Relaxed structures: amorphous Hf61Y27La12 oxide

A learned potential made each cell by melting and quenching, and DFT then relaxed it at 0 K.

A cell of the glass, with its volume free (Hf22La4O65Y10), relaxed in r2SCAN+rVV10:
101
Lattice="11.2062 0 0 0 11.2062 0 0 0 11.2062" pbc="T T T"
O 0.988 1.934 0.053
O 3.633 7.624 0.144
O 4.865 4.998 0.203
La 9.716 2.184 0.434
O 2.233 4.456 0.528
Hf 11.163 9.863 0.466
Hf 5.396 6.848 0.806
O 4.802 10.604 0.845
O 10.099 4.542 0.874
O 7.491 6.728 1.187
O 3.302 2.175 1.396
Hf 0.6 5.352 1.443
O 7.627 3.796 1.452
Y 3.136 9.25 1.578
O 6.892 1.038 1.693
O 8.244 9.21 1.734
O 10.728 0.043 1.812
O 0.911 8.747 1.86
Y 3.749 4.226 2.226
Hf 8.793 5.415 2.247
O 5.193 8.334 2.246
Y 4.707 0.825 2.434
La 1.26 1.534 2.549
O 10.613 6.514 2.628
O 5.155 5.836 2.748
O 9.424 1.957 2.802
O 0.594 3.82 2.879
O 2.83 11.064 3.036
Hf 7.292 2.524 3.098
O 5.296 2.916 3.076
O 2.337 5.766 3.085
Hf 6.977 8.224 3.197
Y 9.027 10.818 3.163
O 8.076 6.66 3.703
Hf 0.456 8.045 3.731
O 2.757 8.379 3.728
O 8.478 4.102 3.838
O 2.753 3.027 4.106
Hf 3.943 6.857 4.209
O 7.221 9.858 4.222
O 10.038 9.115 4.251
O 5.22 0.687 4.626
O 7.943 1.133 4.603
Hf 1.429 4.599 4.617
Y 6.617 5.325 4.657
Hf 9.676 2.278 4.844
O 5.76 7.457 4.797
O 10.61 0.536 4.964
O 0.733 6.566 5.141
Hf 4.468 2.637 5.189
O 6.528 3.119 5.192
O 4.294 4.835 5.182
O 11.033 3.623 5.387
La 3.237 10.394 5.397
O 1.03 9.274 5.452
Hf 6.747 10.995 5.825
O 3.187 6.793 6.124
Hf 10.436 9.986 6.218
O 3.4 1.319 6.326
O 7.442 5.204 6.579
O 1.776 4.336 6.721
O 5.285 9.915 6.698
Hf 1.491 7.727 6.811
O 8.484 10.314 6.774
O 9.151 2.714 6.869
Hf 7.184 3.266 7.15
O 4.943 3.364 7.192
Hf 3.629 5.006 7.297
O 6.768 1.213 7.418
Hf 11.035 3.749 7.469
O 10.777 8.28 7.547
O 2.684 9.216 7.531
O 10.949 11.121 7.803
Y 4.514 1.308 8.213
O 10.316 5.326 8.251
La 7.015 6.424 8.383
O 4.523 6.462 8.446
O 1.531 6.685 8.502
Y 4.505 8.868 8.544
Y 8.735 0.308 8.701
O 11.069 2.438 8.911
O 7.021 4.204 8.943
O 3.107 4.098 9.144
O 2.589 1.354 9.176
Hf 10.732 7.013 9.273
O 5.13 10.743 9.331
Hf 0.757 0.647 9.414
O 8.711 6.842 9.755
Y 2.749 6.009 10.197
O 7.667 10.139 10.175
O 7.727 1.665 10.267
O 6.217 7.823 10.347
O 10.22 0.173 10.404
O 4.935 1.988 10.44
O 10.109 8.61 10.572
Hf 2.818 2.692 10.686
O 1.57 10.34 10.729
Y 6.432 3.504 10.84
Hf 6.199 0.196 10.881
O 0.624 6.457 10.924
Hf 8.116 8.354 11.057

A cell of the glass, with its volume free (Hf22La5O65Y9), relaxed in r2SCAN+rVV10:
101
Lattice="10.9748 0 0 0 10.9748 0 0 0 10.9748" pbc="T T T"
O 9.348 1.132 0.109
O 3.435 3.648 0.07
O 10.728 9.233 0.428
Hf 4.184 10.861 0.417
O 8.985 4.199 0.586
O 0.539 3.236 0.885
Hf 1.503 8.066 0.889
O 2.748 6.362 1.232
Hf 2.487 2.34 1.342
Hf 7.886 10.973 1.313
O 10.951 6.836 1.36
O 6.408 7.173 1.436
O 5.898 10.295 1.402
O 0.881 1.04 1.746
O 5.953 4.303 1.785
Hf 1.049 5.077 1.791
O 8.275 8.917 1.811
Hf 4.777 6.077 1.927
La 8.531 6.066 1.929
O 7.496 1.981 2.022
O 3.569 0.812 2.069
Y 9.976 2.382 2.223
O 9.483 0.076 2.576
O 1.238 9.024 2.629
O 4.357 7.997 2.692
O 2.347 3.71 2.802
Hf 10.119 8.927 2.765
Hf 6.248 8.785 2.864
O 10.462 4.605 2.988
Hf 6.47 3.131 3.329
O 7.024 10.649 3.619
O 1.685 6.084 3.658
O 9.739 7.195 3.685
La 1.341 0.14 3.781
O 7.726 4.614 3.793
O 4.608 5.493 3.827
O 4.731 2.348 4.039
O 7.098 7.461 4.141
O 10.671 1.846 4.389
O 10.434 9.765 4.542
Hf 0.027 5.847 4.612
Hf 5.419 0.484 4.739
Y 8.86 0.498 4.832
Y 3.301 4.046 4.783
O 5.386 9.295 4.837
O 3.394 10.933 4.845
La 3.485 7.58 4.898
O 7.071 1.877 5.013
Hf 7.079 5.752 5.335
O 0.739 4.424 5.899
O 0.524 7.307 5.94
O 5.729 4.293 5.98
Hf 6.861 8.633 6.139
O 3.24 5.708 6.26
O 5.573 6.911 6.275
O 8.392 9.907 6.302
O 0.958 0.086 6.404
O 8.238 7.17 6.451
Y 0.323 2.347 6.572
O 8.372 4.721 6.574
O 5.255 0.321 6.739
Y 10.541 9.225 6.688
Hf 2.931 0.056 6.768
O 9.291 1.605 6.925
O 2.664 2.086 6.949
Y 7.234 2.889 7.055
O 2.631 8.936 7.176
Hf 4.862 5.348 7.566
La 1.228 6.082 7.727
Hf 8.665 6.127 8.134
O 6.373 8.883 8.073
O 10.038 7.761 8.347
O 7.189 1.076 8.378
O 5.457 3.459 8.487
O 3.064 4.56 8.504
O 10.29 5.001 8.516
O 6.703 5.789 8.571
Hf 5.841 10.706 8.724
O 3.685 10.853 8.68
O 4.15 6.959 8.812
Hf 9.086 1.096 8.936
O 10.303 10.355 8.888
Y 3.564 2.433 9.016
O 0.066 2.094 9.12
Hf 3.229 8.751 9.085
O 8.507 3.115 9.2
O 1.876 7.444 9.841
Hf 9.38 8.811 9.978
Hf 10.374 3.789 10.124
Y 6.189 7.427 10.051
O 8.382 7.048 10.166
O 4.926 9.263 10.168
O 7.83 10.113 10.198
O 5.324 1.169 10.317
Hf 3.068 5.528 10.257
O 1.059 5.09 10.502
O 2.572 1.238 10.584
La 6.604 3.475 10.623
Y 0.602 0.304 10.674
O 5.006 5.711 10.844
O 2.464 9.666 10.927

A cell of the glass, with its volume free (Hf22La4O65Y10), relaxed in r2SCAN+rVV10:
101
Lattice="11.1647 0 0 0 11.1647 0 0 0 11.1647" pbc="T T T"
O 10.71 10.649 0.11
Y 1.23 3.556 0.344
O 0.155 5.534 0.303
Hf 1.967 6.622 0.272
Hf 3.728 0.525 0.356
O 3.214 2.55 0.429
Hf 9.398 4.571 0.53
Hf 9.53 0.971 0.611
Y 6.885 9.5 0.595
Y 9.72 7.731 0.689
O 5.334 4.227 0.85
O 7.908 5.978 0.941
Hf 1.22 9.621 1.063
O 2.591 8.133 1.538
O 7.98 0.115 1.569
O 4.727 0.984 1.984
O 8.266 3.439 1.953
O 2.279 11.112 2.028
O 2.235 5.494 2.062
O 8.181 8.416 2.076
O 10.592 1.328 2.293
Hf 6.699 4.889 2.314
O 11.056 8.741 2.331
O 1.707 2.887 2.429
Y 4.001 3.012 2.535
O 10.582 4.44 2.539
O 5.539 6.582 2.803
O 6.039 9.489 2.925
Hf 1.186 1.083 3.384
Y 3.394 7.001 3.353
Hf 9.576 2.845 3.456
Hf 7.707 10.796 3.512
O 5.831 3.666 3.58
Hf 1.148 4.497 3.643
Hf 7.023 7.763 3.611
O 8.011 5.943 3.693
Y 4.374 10.804 3.75
O 6.221 0.6 4.254
O 3.017 1.485 4.307
O 3.12 4.248 4.288
O 8.796 1.123 4.391
O 3.246 9.007 4.415
O 0.186 2.559 4.458
O 1.316 6.501 4.46
La 11.011 8.452 4.585
O 0.522 10.728 4.58
O 8.276 9.221 4.668
O 8.771 3.776 5.02
La 6.736 2.45 5.452
O 6.638 7.044 5.588
Hf 8.205 5.575 5.725
O 3.858 6.769 5.71
Hf 2.98 2.914 5.849
O 1.066 4.343 5.886
O 9.659 6.939 6.149
O 5.247 10.071 6.101
La 10.406 0.615 6.247
Hf 1.996 6.079 6.4
Hf 3.742 8.792 6.371
O 6.621 4.577 6.532
O 4.54 2.039 6.559
O 1.753 8.103 6.765
O 1.541 1.981 6.899
La 7.294 8.854 7.032
O 3.446 4.685 7.105
Hf 5.194 5.794 7.114
O 8.946 10.43 7.433
O 7.084 1.628 7.584
Hf 0.335 3.658 7.716
O 9.556 4.533 7.676
O 4.973 7.728 7.776
Y 5.323 0.453 7.925
O 10.257 2.123 7.856
O 0.724 5.797 8.057
O 7.723 6.641 8.13
O 3.356 9.996 8.125
Hf 9.923 6.5 8.215
O 0.353 10.8 8.441
O 10.427 8.389 8.57
Y 2.016 0.972 8.798
Y 8.432 2.659 8.823
Y 1.417 8.846 8.855
O 6.221 9.875 8.891
O 5.467 5.078 9.107
O 1.321 2.982 9.349
Hf 9.685 10.23 9.266
O 4.258 1.553 9.624
Hf 4.698 8.686 9.618
O 2.986 7.637 9.901
O 8.687 0.747 9.957
Hf 7.179 6.004 10.012
O 9.306 6.173 10.131
Hf 4.362 3.779 10.346
O 7.812 4.072 10.342
O 8.619 9.013 10.511
O 2.848 4.967 10.585
O 6.03 7.581 10.632
O 2.166 10.678 10.6
O 0.628 8.143 10.911
O 10.223 2.825 11.091
O 4.821 10.057 11.155

A cell of the glass, with its volume free (Hf22La4O65Y10), relaxed in r2SCAN+rVV10:
101
Lattice="11.0847 0 0 0 11.0847 0 0 0 11.0847" pbc="T T T"
O 0.511 7.27 0.099
O 5.214 3.225 0.188
O 2.032 10.835 0.221
Y 9.148 4.481 0.44
O 2.722 4.464 0.456
O 4.606 0.582 0.645
O 1.077 2.02 0.873
Hf 4.561 4.914 1.149
O 4.346 6.927 1.124
O 9.377 8.645 1.207
O 10.41 0.193 1.49
La 6.983 7.439 1.74
La 6.571 1.893 1.829
Hf 3.411 10.401 1.77
O 2.057 8.648 2.043
O 8.561 3.223 2.128
O 6.4 5.219 2.126
Hf 0.147 7.369 2.081
O 9.688 5.989 2.292
O 4.746 9.049 2.472
Hf 0.649 1.422 2.691
Hf 9.247 10.138 2.73
O 7.541 0.018 2.91
O 1.55 6.32 2.945
Hf 3.515 7.4 3.019
O 0.085 3.33 3.143
O 3.764 5.22 3.127
O 1.991 11.082 3.123
O 4.665 0.432 3.239
O 2.522 2.517 3.453
O 5.321 3.148 3.513
O 10.564 8.626 3.515
Hf 1.768 4.392 3.564
O 7.907 8.617 3.604
Hf 9.337 4.044 3.759
O 10.36 0.314 3.989
O 5.416 7.103 3.98
Y 6.011 9.915 4.028
Hf 5.723 5.128 4.118
Hf 4.149 1.837 4.542
Y 1.208 9.556 4.481
O 7.741 5.062 4.672
O 2.976 8.363 4.717
O 10.62 5.384 4.773
Y 9.206 7.155 4.769
O 8.925 2.543 4.977
O 1.886 4.457 5.461
O 6.002 1.641 5.617
Hf 9.879 0.94 5.944
O 5.132 4.59 6.001
O 0.038 7.686 5.985
O 3.711 11.069 5.979
O 5.942 9.843 6.219
O 0.451 10.623 6.21
Y 7.319 3.342 6.403
O 3.429 2.388 6.502
Hf 0.598 5.769 6.531
O 0.302 2.014 6.597
O 8.11 7.365 6.65
O 8.932 10.257 6.661
O 2.633 6.347 6.851
Hf 3.357 4.365 7.013
La 3.673 8.35 6.966
Hf 5.302 0.602 7.176
Y 2.028 0.696 7.299
O 9.872 4.919 7.311
O 8.791 1.947 7.496
Hf 7.368 9.137 7.452
Y 10.781 9.107 7.615
O 1.4 4.439 8.035
O 7.201 4.958 8.1
O 1.944 9.494 8.087
O 6.216 2.327 8.242
Hf 8.74 6.245 8.257
Y 10.738 3.043 8.442
O 5.659 8.251 8.433
O 6.797 10.858 8.523
O 10.829 7.012 8.66
O 8.712 8.496 8.834
O 4.201 0.393 8.898
O 4.019 4.031 8.876
O 1.27 1.518 9.215
Hf 7.88 1.48 9.33
Hf 5.976 4.034 9.454
O 3.088 7.147 9.506
O 9.767 1.504 9.901
O 10.898 9.751 9.926
Y 1.528 5.509 9.972
Hf 4.919 7.531 10.215
Y 1.955 8.921 10.229
O 7.731 3.276 10.276
O 10.835 4.299 10.297
Hf 5.56 10.539 10.309
O 8.648 6.35 10.379
Hf 9.805 8.043 10.44
La 3.112 2.154 10.601
O 5.73 5.716 10.553
Hf 0.201 0.562 10.769
O 4.005 9.283 10.871
O 7.12 0.568 10.961
O 6.464 8.764 10.987

A cell of the glass, with its volume free (Hf22La4O65Y10), relaxed in r2SCAN+rVV10:
101
Lattice="10.9577 0 0 0 10.9577 0 0 0 10.9577" pbc="T T T"
O 2.917 1.677 0.03
O 4.981 8.621 0.048
Y 8.953 1.758 0.377
O 8.59 7.805 0.439
O 0.247 0.927 0.498
Hf 4.814 2.155 0.503
Hf 1.266 2.778 0.536
O 5.151 0.178 0.73
O 10.325 3.568 0.722
O 6.998 2.95 0.799
O 10.897 6.489 1.043
Hf 5.261 6.809 1.226
O 10.333 9.47 1.386
Hf 3.788 9.755 1.434
La 2.105 6.07 1.654
O 2.184 3.898 1.888
La 8.95 5.501 1.976
Y 8.311 9.077 2.273
Hf 0.202 0.101 2.384
O 3.784 7.912 2.414
O 1.955 9.943 2.404
O 4.597 2.29 2.457
O 4.776 5.321 2.489
O 6.44 7.835 2.52
O 9.322 1.281 2.619
O 1.402 1.585 3.011
O 7.37 4.273 3.295
O 4.645 10.27 3.319
O 9.269 7.557 3.511
Hf 5.388 3.747 3.607
O 10.059 4.135 3.635
Y 1.349 3.606 3.836
Y 3.453 1.121 4.019
Hf 8.561 2.7 3.985
O 1.626 5.886 4.092
Hf 5.201 8.48 4.114
O 6.642 1.943 4.218
Y 1.62 8.6 4.231
O 7.657 9.748 4.235
O 10.581 9.964 4.179
O 3.402 3.352 4.552
O 2.137 10.566 5.144
O 3.488 8.055 5.169
Hf 9.231 8.64 5.268
Hf 6.852 0.34 5.471
O 8.828 1.342 5.519
O 5.447 4.524 5.499
O 5.979 7.089 5.562
O 0.564 2.676 5.687
La 10.467 5.377 5.741
O 8.38 3.947 5.826
O 5.535 9.659 5.806
Y 0.145 0.498 5.907
La 3.384 5.736 5.857
O 0.354 7.608 5.946
O 4.787 1.151 5.967
O 8.573 6.856 6.125
Hf 7.003 5.365 6.351
O 7.921 9.655 6.675
Y 3.565 10.275 6.803
O 10.309 9.576 6.934
O 1.529 5.05 7.214
Hf 6.411 8.335 7.173
O 1.767 0.975 7.427
O 7.014 1.035 7.435
Hf 8.583 2.585 7.443
Hf 1.339 2.994 7.526
O 10.234 3.876 7.644
Hf 5.095 2.107 7.778
O 9.877 1.06 7.878
O 3.454 3.389 7.947
O 6.677 3.755 7.854
Hf 0.456 8.163 7.946
O 6.74 6.442 8.063
O 2.167 9.157 8.07
O 3.661 6.494 8.202
O 4.873 8.941 8.294
Hf 8.97 10.355 8.447
O 4.181 0.511 8.575
O 9.86 7.06 9.016
O 7.448 8.851 8.961
O 0.831 2.551 9.424
Hf 3.319 4.934 9.39
O 10.671 9.624 9.398
Y 1.624 0.305 9.544
O 8.582 2.871 9.455
Hf 3.387 8.112 9.545
O 5.93 1.923 9.673
Y 10.501 4.645 9.678
Hf 7.869 6.982 9.707
O 1.325 7.458 9.766
Y 5.942 10.521 9.77
Hf 6.878 3.938 10.044
O 8.162 0.027 10.21
O 4.752 4.007 10.396
O 1.681 4.648 10.445
O 8.56 5.182 10.379
O 2.622 9.655 10.716
O 6.417 6.002 10.808
O 3.639 6.476 10.846
Hf 10.599 8.121 10.909

A cell of the glass, with its volume free (Hf22La5O65Y9), relaxed in r2SCAN+rVV10:
101
Lattice="11.2454 0 0 0 11.2454 0 0 0 11.2454" pbc="T T T"
Y 4.105 1.554 0.12
O 3.853 3.809 0.05
O 8.233 0.871 0.302
Hf 1.859 7.727 0.407
O 3.901 7.867 0.536
Hf 4.249 5.701 0.578
O 10.487 4.017 0.671
Hf 9.837 5.944 0.835
O 0.535 9.413 0.752
O 3.369 10.603 0.976
La 7.252 8.22 1.084
O 2.286 5.787 1.332
O 9.74 7.907 1.34
Y 1.296 0.219 1.394
O 10.848 1.605 1.422
O 7.521 3.573 1.386
O 5.562 1.076 1.759
Hf 7.409 1.695 1.88
O 5.115 5.579 2.442
O 8.164 6.151 2.354
O 1.634 7.89 2.447
O 2.771 1.421 2.528
Hf 10.551 3.208 2.586
Hf 10.968 8.806 2.622
O 10.631 5.509 2.757
O 5.756 8.913 2.754
Hf 6.841 4.709 2.925
O 1.251 3.891 2.973
Y 4.573 10.759 2.991
O 9.316 9.868 3.102
Hf 1.348 6.012 3.154
O 8.93 1.618 3.253
O 0.691 10.474 3.416
O 6.596 2.853 3.867
O 9.069 4.031 3.917
O 0.098 1.772 4.117
Hf 1.955 2.385 4.055
Hf 10.077 0.035 4.178
O 11.08 7.417 4.201
La 4.847 7.53 4.269
Hf 9.231 6.126 4.352
O 2.622 6.022 4.649
O 7.09 5.667 4.735
O 3.734 9.51 4.721
O 5.728 0.284 4.79
O 3.329 1.464 5.229
Hf 8.468 2.547 5.182
Hf 5.347 2.107 5.378
Y 1.812 10.111 5.528
O 8.711 0.601 5.601
O 8.859 7.712 5.592
O 4.371 3.938 5.806
O 1.516 3.445 5.882
O 10.879 10.366 5.879
O 10.204 5.401 6.005
O 6.099 8.182 6.153
O 6.999 3.068 6.467
Hf 2.771 5.052 6.454
Y 10.997 7.539 6.535
O 9.854 2.697 6.623
Y 6.015 5.316 6.707
O 1.737 8.445 6.912
La 5.075 10.26 6.889
O 4.059 6.417 7.141
Hf 11.213 4.044 7.173
O 5.172 1.504 7.335
Hf 7.838 8.214 7.251
O 2.62 10.982 7.342
Y 10.052 0.474 7.428
Y 2.891 1.982 7.355
O 1.157 5.934 7.41
O 0.775 1.432 7.999
O 7.376 6.445 8.051
O 9.718 8.249 8.134
O 7.169 9.942 8.144
O 2.572 3.9 8.244
Hf 2.835 7.557 8.371
Hf 6.741 2.467 8.578
O 5.849 4.296 8.637
O 8.347 1.11 8.737
O 4.386 8.71 8.709
O 10.93 3.935 9.093
Hf 1.585 11.162 9.187
O 10.862 10.7 9.356
O 3.648 0.078 9.664
O 8.088 3.576 9.722
Hf 7.253 5.377 9.752
O 1.992 8.975 9.854
O 5.968 1.379 10.037
O 2.817 6.363 10.049
Hf 7.378 10.955 10.015
Y 10.317 8.682 10.237
La 1.595 4.371 10.352
La 9.993 2.154 10.458
O 8.675 6.515 10.599
Hf 4.12 9.578 10.59
O 1.627 1.342 10.674
O 8.473 9.494 10.761
O 0.215 6.658 11.016
O 5.975 9.919 11.05
O 6.041 6.196 11.089
